Relaxed structures from a DFT study of the Rh-rich antiphase boundary on (1 0 0) with displacement vector 1/2[1 -1 1] in CsCl-type RhAl

They can include metastable forms and reference structures, such as a clean host or a free molecule. Learned potentials proposed many of the starting structures, and made any amorphous part.

The faulted cell (Al12Rh14), relaxed in r2SCAN:
26
Lattice="2.9785 0 0.0001 0 2.9785 0.0001 0.0019 0.0013 39.2389" pbc="T T T"
Rh 0 0 0
Al 1.489 1.489 1.493
Rh 2.978 0 2.969
Al 1.489 1.49 4.488
Rh 2.978 0 5.926
Al 1.489 1.49 7.506
Rh 2.978 0.001 8.858
Rh 1.491 1.491 10.76
Al 0.001 0.002 12.112
Rh 1.491 1.492 13.692
Al 0.001 0.002 15.131
Rh 1.49 1.491 16.649
Al 0.002 0.002 18.126
Rh 1.491 1.491 19.619
Al 0.002 0.001 21.112
Rh 1.492 1.49 22.589
Al 0.003 2.979 24.108
Rh 1.492 1.489 25.547
Al 0.003 0.001 27.126
Rh 1.492 1.49 28.479
Rh 0.004 0.002 30.381
Al 1.493 1.491 31.733
Rh 0.004 0.002 33.312
Al 1.493 1.491 34.751
Rh 0.004 0.002 36.27
Al 1.493 1.492 37.746
